Relaxed structures from a DFT study of the gas-phase protolysis RhCl(CO)2 + CH3CH(CH3)OH → Rh(CH3CH(CH3)O)(CO)2 + HCl

They can include metastable forms and fragments. Learned potentials proposed many of the starting structures.

A free molecule (5 C, 7 H, 3 O and 1 Rh atoms, singlet), relaxed in ωB97X-D3(BJ):
16
pbc="F F F"
Rh 0.443 -1.461 0.242
C 0.648 1.89 0.281
H 0.849 2.612 -0.526
H 0.067 2.396 1.067
H 1.61 1.557 0.694
C -0.11 0.704 -0.313
H -0.392 0.042 0.71
C -1.496 1.054 -0.852
H -2.001 0.148 -1.214
H -2.121 1.542 -0.088
H -1.373 1.746 -1.7
O 0.631 -0.064 -1.148
C 1.41 -2.864 -0.551
O 1.997 -3.708 -1.038
C 0.047 -2.492 1.752
O -0.208 -3.101 2.684

The reactants' complex (5 C, 1 Cl, 8 H, 3 O and 1 Rh atoms, singlet), relaxed in ωB97X-D3(BJ):
18
pbc="F F F"
Rh -1.787 0.141 0.483
C -3.253 1.225 0.754
O -4.149 1.895 0.959
C -1.996 0.239 -1.368
O -2.144 0.284 -2.498
Cl -1.499 -0.122 2.772
C 1.283 -0.609 -1.453
H 0.668 0.23 -1.811
H 2.317 -0.432 -1.787
H 0.923 -1.54 -1.915
C 1.246 -0.707 0.06
H 1.935 -1.505 0.386
C 1.592 0.597 0.761
H 1.518 0.497 1.854
H 0.901 1.395 0.446
H 2.62 0.9 0.505
O -0.084 -1.162 0.445
H -0.09 -1.324 1.409

The reactants' complex (5 C, 1 Cl, 8 H, 3 O and 1 Rh atoms, singlet), relaxed in ωB97X-D3(BJ):
18
pbc="F F F"
Rh 0.129 -1.97 0.532
C 0.957 -1.426 2.112
O 1.453 -1.075 3.077
C 0.934 -3.628 0.599
O 1.419 -4.657 0.607
Cl -0.979 -2.511 -1.433
C -1.234 2.21 -0.23
H -1.767 2.02 -1.176
H -0.729 3.184 -0.316
H -1.971 2.267 0.585
C -0.216 1.114 0.04
H 0.289 1.304 1.001
C 0.815 0.954 -1.067
H 1.375 1.892 -1.202
H 0.327 0.698 -2.021
H 1.528 0.15 -0.825
O -0.925 -0.136 0.265
H -1.405 -0.39 -0.548
